Relaxed structures from a DFT study of these cases:
- a 2-atom W cluster on Rh(111)
- a single W adatom on Rh(111)
- a 3-atom W cluster on Rh(111)
- a 4-atom W cluster on Rh(111)
- a 5-atom W cluster on Rh(111)
- a 6-atom W cluster on Rh(111)

They can include metastable forms and reference structures, such as a clean host or a free molecule. Learned potentials proposed many of the starting structures, and made any amorphous part.

A slab (Rh64W), relaxed in PBEsol with the first 32 atoms held:
65
Lattice="10.692 0 0 5.346 9.2596 0 0 0 25.047" pbc="T T F"
Rh 1.336 0.772 1.996
Rh 4.01 0.772 1.996
Rh 6.682 0.772 1.996
Rh 9.356 0.772 1.996
Rh 2.673 3.087 1.996
Rh 5.346 3.087 1.996
Rh 8.019 3.087 1.996
Rh 10.692 3.087 1.996
Rh 4.01 5.401 1.996
Rh 6.682 5.401 1.996
Rh 9.356 5.401 1.996
Rh 12.028 5.401 1.996
Rh 5.346 7.716 1.996
Rh 8.019 7.716 1.996
Rh 10.692 7.716 1.996
Rh 13.365 7.716 1.996
Rh 2.673 1.543 4.178
Rh 5.346 1.543 4.178
Rh 8.019 1.543 4.178
Rh 10.692 1.543 4.178
Rh 4.01 3.858 4.178
Rh 6.682 3.858 4.178
Rh 9.356 3.858 4.178
Rh 12.028 3.858 4.178
Rh 5.346 6.173 4.178
Rh 8.019 6.173 4.178
Rh 10.692 6.173 4.178
Rh 13.365 6.173 4.178
Rh 6.682 8.488 4.178
Rh 9.356 8.488 4.178
Rh 12.028 8.488 4.178
Rh 14.702 8.488 4.178
Rh 2.673 0.002 6.323
Rh 8.019 0 6.34
Rh 4.015 2.312 6.32
Rh 6.692 2.313 6.322
Rh 9.347 2.311 6.323
Rh 12.024 2.312 6.32
Rh 5.346 4.63 6.323
Rh 8.02 4.623 6.325
Rh 10.694 4.629 6.323
Rh 13.366 4.635 6.319
Rh 6.677 6.949 6.326
Rh 9.364 6.949 6.326
Rh 12.028 6.954 6.324
Rh 14.704 6.954 6.322
Rh 10.7 9.254 6.324
Rh 16.031 9.254 6.324
Rh 1.357 0.774 8.479
Rh 3.987 0.775 8.479
Rh 2.673 3.086 8.461
Rh 5.332 3.108 8.48
Rh 8.02 3.12 8.489
Rh 10.705 3.103 8.479
Rh 4.021 5.378 8.48
Rh 6.686 5.403 8.47
Rh 9.357 5.404 8.47
Rh 12.02 5.38 8.479
Rh 5.376 7.7 8.489
Rh 8.022 7.716 8.47
Rh 10.671 7.704 8.49
Rh 6.572 0.841 8.574
Rh 9.459 0.832 8.575
Rh 13.37 7.586 8.574
W 13.355 9.254 10.13

A slab (Rh64W, net moment 1.4 μB), relaxed in r2SCAN+rVV10 with the first 32 atoms held:
65
Lattice="10.7147 0 0 5.3573 9.2792 0 0 0 25.1" pbc="T T F"
Rh 1.339 0.774 2
Rh 4.019 0.774 2
Rh 6.696 0.774 2
Rh 9.376 0.774 2
Rh 2.679 3.093 2
Rh 5.357 3.093 2
Rh 8.036 3.093 2
Rh 10.715 3.093 2
Rh 4.019 5.412 2
Rh 6.696 5.412 2
Rh 9.376 5.412 2
Rh 12.054 5.412 2
Rh 5.357 7.732 2
Rh 8.036 7.732 2
Rh 10.715 7.732 2
Rh 13.393 7.732 2
Rh 2.679 1.546 4.187
Rh 5.357 1.546 4.187
Rh 8.036 1.546 4.187
Rh 10.715 1.546 4.187
Rh 4.019 3.866 4.187
Rh 6.696 3.866 4.187
Rh 9.376 3.866 4.187
Rh 12.054 3.866 4.187
Rh 5.357 6.186 4.187
Rh 8.036 6.186 4.187
Rh 10.715 6.186 4.187
Rh 13.393 6.186 4.187
Rh 6.696 8.506 4.187
Rh 9.376 8.506 4.187
Rh 12.054 8.506 4.187
Rh 14.733 8.506 4.187
Rh 2.679 0.001 6.344
Rh 8.036 0 6.348
Rh 4.023 2.317 6.337
Rh 6.706 2.317 6.337
Rh 9.366 2.317 6.337
Rh 12.049 2.317 6.338
Rh 5.356 4.638 6.344
Rh 8.036 4.632 6.344
Rh 10.716 4.639 6.344
Rh 13.393 4.645 6.337
Rh 6.69 6.963 6.345
Rh 9.381 6.962 6.345
Rh 12.051 6.968 6.336
Rh 14.735 6.968 6.337
Rh 10.721 9.272 6.337
Rh 16.065 9.273 6.337
Rh 1.361 0.775 8.508
Rh 3.995 0.775 8.507
Rh 2.678 3.093 8.493
Rh 5.344 3.111 8.508
Rh 8.036 3.122 8.509
Rh 10.727 3.111 8.508
Rh 4.027 5.392 8.508
Rh 6.696 5.412 8.501
Rh 9.375 5.412 8.501
Rh 12.044 5.392 8.507
Rh 5.382 7.718 8.509
Rh 8.035 7.732 8.501
Rh 10.688 7.717 8.51
Rh 6.587 0.834 8.606
Rh 9.484 0.836 8.607
Rh 13.392 7.607 8.606
W 8.035 -0.001 10.15

A slab (Rh64W), relaxed in RPBE with the first 32 atoms held:
65
Lattice="10.9002 0 0 5.4501 9.4399 0 0 0 25.5347" pbc="T T F"
Rh 1.362 0.787 2.035
Rh 4.088 0.787 2.035
Rh 6.812 0.787 2.035
Rh 9.538 0.787 2.035
Rh 2.725 3.147 2.035
Rh 5.45 3.147 2.035
Rh 8.175 3.147 2.035
Rh 10.9 3.147 2.035
Rh 4.088 5.506 2.035
Rh 6.812 5.506 2.035
Rh 9.538 5.506 2.035
Rh 12.262 5.506 2.035
Rh 5.45 7.866 2.035
Rh 8.175 7.866 2.035
Rh 10.9 7.866 2.035
Rh 13.625 7.866 2.035
Rh 2.725 1.573 4.259
Rh 5.45 1.573 4.259
Rh 8.175 1.573 4.259
Rh 10.9 1.573 4.259
Rh 4.088 3.933 4.259
Rh 6.812 3.933 4.259
Rh 9.538 3.933 4.259
Rh 12.262 3.933 4.259
Rh 5.45 6.293 4.259
Rh 8.175 6.293 4.259
Rh 10.9 6.293 4.259
Rh 13.625 6.293 4.259
Rh 6.812 8.653 4.259
Rh 9.538 8.653 4.259
Rh 12.262 8.653 4.259
Rh 14.988 8.653 4.259
Rh 2.725 0.001 6.441
Rh 4.093 2.356 6.437
Rh 6.822 2.354 6.441
Rh 9.529 2.355 6.44
Rh 12.257 2.357 6.438
Rh 5.448 4.719 6.441
Rh 8.175 4.71 6.442
Rh 10.902 4.719 6.441
Rh 13.625 4.726 6.437
Rh 6.804 7.084 6.442
Rh 9.544 7.084 6.442
Rh 12.262 7.09 6.44
Rh 14.988 7.09 6.441
Rh 10.909 9.434 6.44
Rh 16.342 9.435 6.441
Rh 8.175 0 6.45
Rh 1.387 0.789 8.641
Rh 4.064 0.789 8.64
Rh 2.725 3.147 8.622
Rh 5.436 3.164 8.641
Rh 8.175 3.181 8.646
Rh 10.915 3.166 8.641
Rh 4.096 5.486 8.641
Rh 6.812 5.506 8.63
Rh 9.536 5.506 8.63
Rh 12.253 5.485 8.64
Rh 5.48 7.849 8.646
Rh 10.867 7.847 8.646
Rh 8.174 7.865 8.63
Rh 6.702 0.848 8.761
Rh 9.651 0.852 8.761
Rh 13.623 7.74 8.761
W 8.179 0.002 10.316

A slab (Rh64W2), relaxed in PBEsol with the first 32 atoms held:
66
Lattice="10.692 0 0 5.346 9.2596 0 0 0 25.047" pbc="T T F"
Rh 1.336 0.772 1.996
Rh 4.01 0.772 1.996
Rh 6.682 0.772 1.996
Rh 9.356 0.772 1.996
Rh 2.673 3.087 1.996
Rh 5.346 3.087 1.996
Rh 8.019 3.087 1.996
Rh 10.692 3.087 1.996
Rh 4.01 5.401 1.996
Rh 6.682 5.401 1.996
Rh 9.356 5.401 1.996
Rh 12.028 5.401 1.996
Rh 5.346 7.716 1.996
Rh 8.019 7.716 1.996
Rh 10.692 7.716 1.996
Rh 13.365 7.716 1.996
Rh 2.673 1.543 4.178
Rh 5.346 1.543 4.178
Rh 8.019 1.543 4.178
Rh 10.692 1.543 4.178
Rh 4.01 3.858 4.178
Rh 6.682 3.858 4.178
Rh 9.356 3.858 4.178
Rh 12.028 3.858 4.178
Rh 5.346 6.173 4.178
Rh 8.019 6.173 4.178
Rh 10.692 6.173 4.178
Rh 13.365 6.173 4.178
Rh 6.682 8.488 4.178
Rh 9.356 8.488 4.178
Rh 12.028 8.488 4.178
Rh 14.702 8.488 4.178
Rh 2.673 0.014 6.321
Rh 5.343 0.012 6.33
Rh 8.019 0.01 6.328
Rh 10.696 0.012 6.33
Rh 1.339 2.309 6.321
Rh 4.008 2.309 6.32
Rh 6.677 2.313 6.332
Rh 9.362 2.313 6.332
Rh 2.673 4.622 6.326
Rh 5.341 4.622 6.327
Rh 8.019 4.627 6.321
Rh 10.697 4.622 6.327
Rh 4.014 6.943 6.322
Rh 6.684 6.95 6.324
Rh 9.355 6.95 6.324
Rh 12.025 6.943 6.322
Rh 6.702 0.768 8.496
Rh 9.337 0.768 8.496
Rh 8.02 3.098 8.482
Rh 2.674 3.186 8.496
Rh 4.009 5.44 8.481
Rh 6.683 5.403 8.476
Rh 9.356 5.402 8.476
Rh 12.029 5.44 8.481
Rh 5.331 7.694 8.481
Rh 8.02 7.656 8.486
Rh 10.708 7.694 8.481
Rh 13.366 7.729 8.47
Rh 1.333 0.638 8.599
Rh 4.014 0.638 8.598
Rh 5.401 3.134 8.583
Rh 10.639 3.133 8.582
W 1.356 2.165 10.28
W 3.995 2.164 10.28

A slab (Rh64W2, net moment 0.9 μB), relaxed in r2SCAN+rVV10 with the first 32 atoms held:
66
Lattice="10.7147 0 0 5.3573 9.2792 0 0 0 25.1" pbc="T T F"
Rh 1.339 0.774 2
Rh 4.019 0.774 2
Rh 6.696 0.774 2
Rh 9.376 0.774 2
Rh 2.679 3.093 2
Rh 5.357 3.093 2
Rh 8.036 3.093 2
Rh 10.715 3.093 2
Rh 4.019 5.412 2
Rh 6.696 5.412 2
Rh 9.376 5.412 2
Rh 12.054 5.412 2
Rh 5.357 7.732 2
Rh 8.036 7.732 2
Rh 10.715 7.732 2
Rh 13.393 7.732 2
Rh 2.679 1.546 4.187
Rh 5.357 1.546 4.187
Rh 8.036 1.546 4.187
Rh 10.715 1.546 4.187
Rh 4.019 3.866 4.187
Rh 6.696 3.866 4.187
Rh 9.376 3.866 4.187
Rh 12.054 3.866 4.187
Rh 5.357 6.186 4.187
Rh 8.036 6.186 4.187
Rh 10.715 6.186 4.187
Rh 13.393 6.186 4.187
Rh 6.696 8.506 4.187
Rh 9.376 8.506 4.187
Rh 12.054 8.506 4.187
Rh 14.733 8.506 4.187
Rh 2.679 0.014 6.333
Rh 5.356 0.011 6.343
Rh 10.716 0.011 6.343
Rh 1.341 2.312 6.333
Rh 4.016 2.312 6.334
Rh 6.691 2.316 6.347
Rh 9.38 2.316 6.347
Rh 2.679 4.635 6.337
Rh 5.351 4.631 6.341
Rh 8.036 4.635 6.338
Rh 10.722 4.631 6.342
Rh 4.023 6.957 6.345
Rh 6.698 6.965 6.344
Rh 9.373 6.965 6.344
Rh 12.049 6.957 6.345
Rh 8.036 0.009 6.353
Rh 6.712 0.771 8.519
Rh 9.36 0.771 8.519
Rh 8.036 3.098 8.511
Rh 2.677 3.195 8.511
Rh 4.021 5.446 8.508
Rh 6.696 5.413 8.505
Rh 9.376 5.413 8.505
Rh 12.052 5.447 8.508
Rh 5.343 7.708 8.512
Rh 8.036 7.671 8.517
Rh 10.729 7.708 8.512
Rh 13.393 7.742 8.503
Rh 1.334 0.642 8.626
Rh 4.024 0.642 8.628
Rh 5.414 3.14 8.602
Rh 10.658 3.14 8.602
W 1.386 2.158 10.31
W 3.967 2.161 10.308

A slab (Rh64W2, net moment 0.5 μB), relaxed in RPBE with the first 32 atoms held:
66
Lattice="10.9002 0 0 5.4501 9.4399 0 0 0 25.5347" pbc="T T F"
Rh 1.362 0.787 2.035
Rh 4.088 0.787 2.035
Rh 6.812 0.787 2.035
Rh 9.538 0.787 2.035
Rh 2.725 3.147 2.035
Rh 5.45 3.147 2.035
Rh 8.175 3.147 2.035
Rh 10.9 3.147 2.035
Rh 4.088 5.506 2.035
Rh 6.812 5.506 2.035
Rh 9.538 5.506 2.035
Rh 12.262 5.506 2.035
Rh 5.45 7.866 2.035
Rh 8.175 7.866 2.035
Rh 10.9 7.866 2.035
Rh 13.625 7.866 2.035
Rh 2.725 1.573 4.259
Rh 5.45 1.573 4.259
Rh 8.175 1.573 4.259
Rh 10.9 1.573 4.259
Rh 4.088 3.933 4.259
Rh 6.812 3.933 4.259
Rh 9.538 3.933 4.259
Rh 12.262 3.933 4.259
Rh 5.45 6.293 4.259
Rh 8.175 6.293 4.259
Rh 10.9 6.293 4.259
Rh 13.625 6.293 4.259
Rh 6.812 8.653 4.259
Rh 9.538 8.653 4.259
Rh 12.262 8.653 4.259
Rh 14.988 8.653 4.259
Rh 2.725 0.015 6.439
Rh 5.446 0.013 6.447
Rh 8.175 0.011 6.447
Rh 10.904 0.013 6.447
Rh 1.364 2.352 6.438
Rh 4.086 2.352 6.438
Rh 6.807 2.358 6.448
Rh 9.544 2.358 6.448
Rh 2.725 4.707 6.448
Rh 5.445 4.71 6.446
Rh 8.175 4.715 6.439
Rh 10.906 4.71 6.446
Rh 4.092 7.078 6.439
Rh 6.814 7.086 6.442
Rh 9.537 7.086 6.441
Rh 12.259 7.078 6.439
Rh 8.175 3.159 8.645
Rh 4.086 5.549 8.641
Rh 6.813 5.509 8.638
Rh 9.538 5.509 8.638
Rh 12.264 5.549 8.641
Rh 5.434 7.841 8.643
Rh 8.175 7.801 8.649
Rh 10.916 7.841 8.643
Rh 13.625 7.881 8.629
Rh 6.834 0.782 8.656
Rh 9.516 0.782 8.656
Rh 2.725 3.249 8.674
Rh 1.356 0.644 8.778
Rh 4.095 0.644 8.778
Rh 5.507 3.201 8.769
Rh 10.843 3.2 8.769
W 1.366 2.205 10.451
W 4.085 2.205 10.451

A slab (Rh64W3), relaxed in PBEsol with the first 32 atoms held:
67
Lattice="10.692 0 0 5.346 9.2596 0 0 0 25.047" pbc="T T F"
Rh 1.336 0.772 1.996
Rh 4.01 0.772 1.996
Rh 6.682 0.772 1.996
Rh 9.356 0.772 1.996
Rh 2.673 3.087 1.996
Rh 5.346 3.087 1.996
Rh 8.019 3.087 1.996
Rh 10.692 3.087 1.996
Rh 4.01 5.401 1.996
Rh 6.682 5.401 1.996
Rh 9.356 5.401 1.996
Rh 12.028 5.401 1.996
Rh 5.346 7.716 1.996
Rh 8.019 7.716 1.996
Rh 10.692 7.716 1.996
Rh 13.365 7.716 1.996
Rh 2.673 1.543 4.178
Rh 5.346 1.543 4.178
Rh 8.019 1.543 4.178
Rh 10.692 1.543 4.178
Rh 4.01 3.858 4.178
Rh 6.682 3.858 4.178
Rh 9.356 3.858 4.178
Rh 12.028 3.858 4.178
Rh 5.346 6.173 4.178
Rh 8.019 6.173 4.178
Rh 10.692 6.173 4.178
Rh 13.365 6.173 4.178
Rh 6.682 8.488 4.178
Rh 9.356 8.488 4.178
Rh 12.028 8.488 4.178
Rh 14.702 8.488 4.178
Rh 2.688 0.009 6.34
Rh 5.347 0.007 6.306
Rh 8.005 0.009 6.339
Rh 10.693 0.008 6.328
Rh 1.344 2.312 6.331
Rh 4.016 2.312 6.306
Rh 6.677 2.312 6.307
Rh 9.35 2.312 6.33
Rh 2.68 4.627 6.33
Rh 5.347 4.613 6.339
Rh 8.014 4.626 6.33
Rh 10.693 4.63 6.322
Rh 6.69 6.941 6.328
Rh 14.697 6.942 6.329
Rh 9.357 6.952 6.331
Rh 12.029 6.952 6.33
Rh 3.964 0.745 8.547
Rh 6.731 0.743 8.548
Rh 1.319 0.767 8.491
Rh 9.376 0.767 8.49
Rh 2.622 3.117 8.541
Rh 5.346 3.143 8.548
Rh 8.07 3.116 8.541
Rh 10.692 3.089 8.479
Rh 4.005 5.421 8.491
Rh 6.689 5.421 8.49
Rh 9.358 5.4 8.479
Rh 12.027 5.401 8.48
Rh 5.348 7.717 8.472
Rh 8.007 7.703 8.491
Rh 10.693 7.657 8.541
Rh 13.38 7.702 8.491
W 5.346 0.104 10.494
W 4.1 2.263 10.494
W 6.591 2.262 10.494

A slab (Rh64W3, net moment 2.1 μB), relaxed in r2SCAN+rVV10 with the first 32 atoms held:
67
Lattice="10.7147 0 0 5.3573 9.2792 0 0 0 25.1" pbc="T T F"
Rh 1.339 0.774 2
Rh 4.019 0.774 2
Rh 6.696 0.774 2
Rh 9.376 0.774 2
Rh 2.679 3.093 2
Rh 5.357 3.093 2
Rh 8.036 3.093 2
Rh 10.715 3.093 2
Rh 4.019 5.412 2
Rh 6.696 5.412 2
Rh 9.376 5.412 2
Rh 12.054 5.412 2
Rh 5.357 7.732 2
Rh 8.036 7.732 2
Rh 10.715 7.732 2
Rh 13.393 7.732 2
Rh 2.679 1.546 4.187
Rh 5.357 1.546 4.187
Rh 8.036 1.546 4.187
Rh 10.715 1.546 4.187
Rh 4.019 3.866 4.187
Rh 6.696 3.866 4.187
Rh 9.376 3.866 4.187
Rh 12.054 3.866 4.187
Rh 5.357 6.186 4.187
Rh 8.036 6.186 4.187
Rh 10.715 6.186 4.187
Rh 13.393 6.186 4.187
Rh 6.696 8.506 4.187
Rh 9.376 8.506 4.187
Rh 12.054 8.506 4.187
Rh 14.733 8.506 4.187
Rh 5.357 0.005 6.318
Rh 1.345 2.315 6.345
Rh 4.023 2.317 6.318
Rh 6.692 2.317 6.318
Rh 9.37 2.315 6.345
Rh 2.685 4.637 6.345
Rh 8.029 4.637 6.345
Rh 10.714 4.639 6.339
Rh 9.374 6.966 6.345
Rh 12.055 6.966 6.345
Rh 2.692 0.008 6.356
Rh 8.022 0.008 6.356
Rh 10.715 0.007 6.351
Rh 5.357 4.623 6.356
Rh 6.702 6.956 6.351
Rh 14.727 6.956 6.35
Rh 1.322 0.769 8.518
Rh 9.392 0.769 8.518
Rh 10.715 3.093 8.507
Rh 4.013 5.429 8.518
Rh 6.702 5.429 8.518
Rh 9.375 5.413 8.507
Rh 12.054 5.413 8.506
Rh 5.357 7.732 8.507
Rh 8.024 7.72 8.518
Rh 13.405 7.72 8.518
Rh 3.97 0.745 8.566
Rh 6.744 0.746 8.565
Rh 2.621 3.126 8.573
Rh 5.358 3.148 8.565
Rh 8.094 3.127 8.573
Rh 10.715 7.666 8.573
W 5.358 0.107 10.508
W 4.111 2.267 10.508
W 6.605 2.267 10.508

A slab (Rh64W3), relaxed in RPBE with the first 32 atoms held:
67
Lattice="10.9002 0 0 5.4501 9.4399 0 0 0 25.5347" pbc="T T F"
Rh 1.362 0.787 2.035
Rh 4.088 0.787 2.035
Rh 6.812 0.787 2.035
Rh 9.538 0.787 2.035
Rh 2.725 3.147 2.035
Rh 5.45 3.147 2.035
Rh 8.175 3.147 2.035
Rh 10.9 3.147 2.035
Rh 4.088 5.506 2.035
Rh 6.812 5.506 2.035
Rh 9.538 5.506 2.035
Rh 12.262 5.506 2.035
Rh 5.45 7.866 2.035
Rh 8.175 7.866 2.035
Rh 10.9 7.866 2.035
Rh 13.625 7.866 2.035
Rh 2.725 1.573 4.259
Rh 5.45 1.573 4.259
Rh 8.175 1.573 4.259
Rh 10.9 1.573 4.259
Rh 4.088 3.933 4.259
Rh 6.812 3.933 4.259
Rh 9.538 3.933 4.259
Rh 12.262 3.933 4.259
Rh 5.45 6.293 4.259
Rh 8.175 6.293 4.259
Rh 10.9 6.293 4.259
Rh 13.625 6.293 4.259
Rh 6.812 8.653 4.259
Rh 9.538 8.653 4.259
Rh 12.262 8.653 4.259
Rh 14.988 8.653 4.259
Rh 5.45 0.007 6.424
Rh 10.9 0.007 6.446
Rh 1.37 2.357 6.449
Rh 4.093 2.356 6.423
Rh 6.807 2.356 6.423
Rh 9.53 2.357 6.449
Rh 2.731 4.715 6.448
Rh 8.169 4.715 6.449
Rh 10.9 4.72 6.439
Rh 6.819 7.076 6.446
Rh 9.539 7.087 6.449
Rh 12.261 7.087 6.449
Rh 14.981 7.076 6.446
Rh 2.743 0.01 6.459
Rh 8.157 0.01 6.459
Rh 5.45 4.699 6.459
Rh 10.9 3.149 8.64
Rh 4.082 5.526 8.65
Rh 6.818 5.526 8.65
Rh 9.54 5.505 8.64
Rh 12.26 5.505 8.64
Rh 5.45 7.866 8.633
Rh 8.161 7.852 8.65
Rh 13.639 7.852 8.65
Rh 1.343 0.782 8.65
Rh 4.038 0.758 8.719
Rh 6.862 0.758 8.718
Rh 9.557 0.782 8.65
Rh 2.672 3.177 8.719
Rh 5.45 3.204 8.719
Rh 8.228 3.177 8.719
Rh 10.9 7.805 8.719
W 5.45 0.122 10.688
W 4.193 2.299 10.688
W 6.707 2.298 10.689

A slab (Rh64W4), relaxed in PBEsol with the first 32 atoms held:
68
Lattice="10.692 0 0 5.346 9.2596 0 0 0 25.047" pbc="T T F"
Rh 1.336 0.772 1.996
Rh 4.01 0.772 1.996
Rh 6.682 0.772 1.996
Rh 9.356 0.772 1.996
Rh 2.673 3.087 1.996
Rh 5.346 3.087 1.996
Rh 8.019 3.087 1.996
Rh 10.692 3.087 1.996
Rh 4.01 5.401 1.996
Rh 6.682 5.401 1.996
Rh 9.356 5.401 1.996
Rh 12.028 5.401 1.996
Rh 5.346 7.716 1.996
Rh 8.019 7.716 1.996
Rh 10.692 7.716 1.996
Rh 13.365 7.716 1.996
Rh 2.673 1.543 4.178
Rh 5.346 1.543 4.178
Rh 8.019 1.543 4.178
Rh 10.692 1.543 4.178
Rh 4.01 3.858 4.178
Rh 6.682 3.858 4.178
Rh 9.356 3.858 4.178
Rh 12.028 3.858 4.178
Rh 5.346 6.173 4.178
Rh 8.019 6.173 4.178
Rh 10.692 6.173 4.178
Rh 13.365 6.173 4.178
Rh 6.682 8.488 4.178
Rh 9.356 8.488 4.178
Rh 12.028 8.488 4.178
Rh 14.702 8.488 4.178
Rh 5.347 0.005 6.313
Rh 1.343 2.313 6.329
Rh 4.009 2.317 6.303
Rh 6.685 2.317 6.303
Rh 9.352 2.313 6.328
Rh 2.685 4.634 6.332
Rh 5.347 4.633 6.315
Rh 8.008 4.634 6.333
Rh 10.693 4.632 6.328
Rh 4.009 6.936 6.344
Rh 6.685 6.936 6.344
Rh 9.359 6.953 6.339
Rh 12.027 6.953 6.338
Rh 5.347 9.258 6.334
Rh 8.029 9.255 6.339
Rh 13.357 9.255 6.338
Rh 5.346 3.071 8.425
Rh 1.323 0.761 8.489
Rh 3.958 0.757 8.525
Rh 6.737 0.757 8.523
Rh 9.372 0.76 8.488
Rh 2.589 3.115 8.539
Rh 8.105 3.113 8.539
Rh 10.693 3.085 8.484
Rh 9.37 5.416 8.484
Rh 12.016 5.417 8.485
Rh 5.347 7.725 8.498
Rh 8.01 7.704 8.498
Rh 13.377 7.703 8.499
Rh 3.973 5.41 8.587
Rh 6.721 5.408 8.588
Rh 10.693 7.714 8.587
W 5.348 0.323 10.526
W 3.985 2.419 10.518
W 6.709 2.419 10.518
W 5.345 4.523 10.481

A slab (Rh64W4), relaxed in PBEsol with the first 32 atoms held:
68
Lattice="10.692 0 0 5.346 9.2596 0 0 0 25.047" pbc="T T F"
Rh 1.336 0.772 1.996
Rh 4.01 0.772 1.996
Rh 6.682 0.772 1.996
Rh 9.356 0.772 1.996
Rh 2.673 3.087 1.996
Rh 5.346 3.087 1.996
Rh 8.019 3.087 1.996
Rh 10.692 3.087 1.996
Rh 4.01 5.401 1.996
Rh 6.682 5.401 1.996
Rh 9.356 5.401 1.996
Rh 12.028 5.401 1.996
Rh 5.346 7.716 1.996
Rh 8.019 7.716 1.996
Rh 10.692 7.716 1.996
Rh 13.365 7.716 1.996
Rh 2.673 1.543 4.178
Rh 5.346 1.543 4.178
Rh 8.019 1.543 4.178
Rh 10.692 1.543 4.178
Rh 4.01 3.858 4.178
Rh 6.682 3.858 4.178
Rh 9.356 3.858 4.178
Rh 12.028 3.858 4.178
Rh 5.346 6.173 4.178
Rh 8.019 6.173 4.178
Rh 10.692 6.173 4.178
Rh 13.365 6.173 4.178
Rh 6.682 8.488 4.178
Rh 9.356 8.488 4.178
Rh 12.028 8.488 4.178
Rh 14.702 8.488 4.178
Rh 5.347 0.008 6.322
Rh 10.693 0.006 6.333
Rh 1.339 2.307 6.318
Rh 4.017 2.312 6.322
Rh 6.676 2.311 6.322
Rh 9.355 2.307 6.318
Rh 2.681 4.633 6.318
Rh 8.012 4.633 6.318
Rh 10.692 4.63 6.316
Rh 6.688 6.942 6.332
Rh 12.036 6.95 6.318
Rh 14.698 6.942 6.333
Rh 9.35 6.95 6.318
Rh 2.693 0.012 6.354
Rh 8 0.011 6.352
Rh 5.346 4.608 6.351
Rh 1.31 0.77 8.503
Rh 9.384 0.769 8.502
Rh 2.568 3.148 8.527
Rh 8.123 3.147 8.528
Rh 10.692 3.087 8.475
Rh 3.998 5.428 8.503
Rh 6.694 5.427 8.502
Rh 9.356 5.401 8.475
Rh 12.027 5.401 8.476
Rh 10.694 7.595 8.527
Rh 5.348 7.717 8.472
Rh 8.005 7.694 8.503
Rh 13.383 7.692 8.503
Rh 3.939 0.731 8.576
Rh 6.756 0.728 8.575
Rh 5.344 3.172 8.574
W 3.938 2.357 10.392
W 6.752 2.355 10.39
W 10.692 9.177 10.392
W 5.345 1.542 12.223

A slab (Rh64W4, net moment 2.6 μB), relaxed in r2SCAN+rVV10 with the first 32 atoms held:
68
Lattice="10.7147 0 0 5.3573 9.2792 0 0 0 25.1" pbc="T T F"
Rh 1.339 0.774 2
Rh 4.019 0.774 2
Rh 6.696 0.774 2
Rh 9.376 0.774 2
Rh 2.679 3.093 2
Rh 5.357 3.093 2
Rh 8.036 3.093 2
Rh 10.715 3.093 2
Rh 4.019 5.412 2
Rh 6.696 5.412 2
Rh 9.376 5.412 2
Rh 12.054 5.412 2
Rh 5.357 7.732 2
Rh 8.036 7.732 2
Rh 10.715 7.732 2
Rh 13.393 7.732 2
Rh 2.679 1.546 4.187
Rh 5.357 1.546 4.187
Rh 8.036 1.546 4.187
Rh 10.715 1.546 4.187
Rh 4.019 3.866 4.187
Rh 6.696 3.866 4.187
Rh 9.376 3.866 4.187
Rh 12.054 3.866 4.187
Rh 5.357 6.186 4.187
Rh 8.036 6.186 4.187
Rh 10.715 6.186 4.187
Rh 13.393 6.186 4.187
Rh 6.696 8.506 4.187
Rh 9.376 8.506 4.187
Rh 12.054 8.506 4.187
Rh 14.733 8.506 4.187
Rh 5.357 0.004 6.326
Rh 1.343 2.314 6.343
Rh 4.015 2.322 6.318
Rh 6.699 2.322 6.317
Rh 9.372 2.315 6.344
Rh 2.691 4.642 6.343
Rh 5.357 4.646 6.329
Rh 8.024 4.643 6.344
Rh 10.715 4.641 6.348
Rh 4.018 6.952 6.363
Rh 6.697 6.952 6.362
Rh 9.376 6.966 6.354
Rh 12.054 6.966 6.354
Rh 5.358 9.275 6.359
Rh 8.045 9.273 6.353
Rh 13.385 9.273 6.355
Rh 5.359 3.084 8.44
Rh 1.328 0.761 8.516
Rh 3.967 0.757 8.549
Rh 6.748 0.758 8.55
Rh 9.387 0.762 8.517
Rh 10.716 3.088 8.513
Rh 9.389 5.428 8.513
Rh 12.042 5.43 8.513
Rh 5.358 7.737 8.528
Rh 8.028 7.721 8.525
Rh 13.402 7.722 8.524
Rh 2.593 3.123 8.564
Rh 8.124 3.123 8.564
Rh 3.978 5.42 8.617
Rh 6.739 5.422 8.62
Rh 10.715 7.726 8.621
W 6.732 2.447 10.534
W 3.983 2.454 10.538
W 5.357 4.537 10.517
W 5.353 0.355 10.55
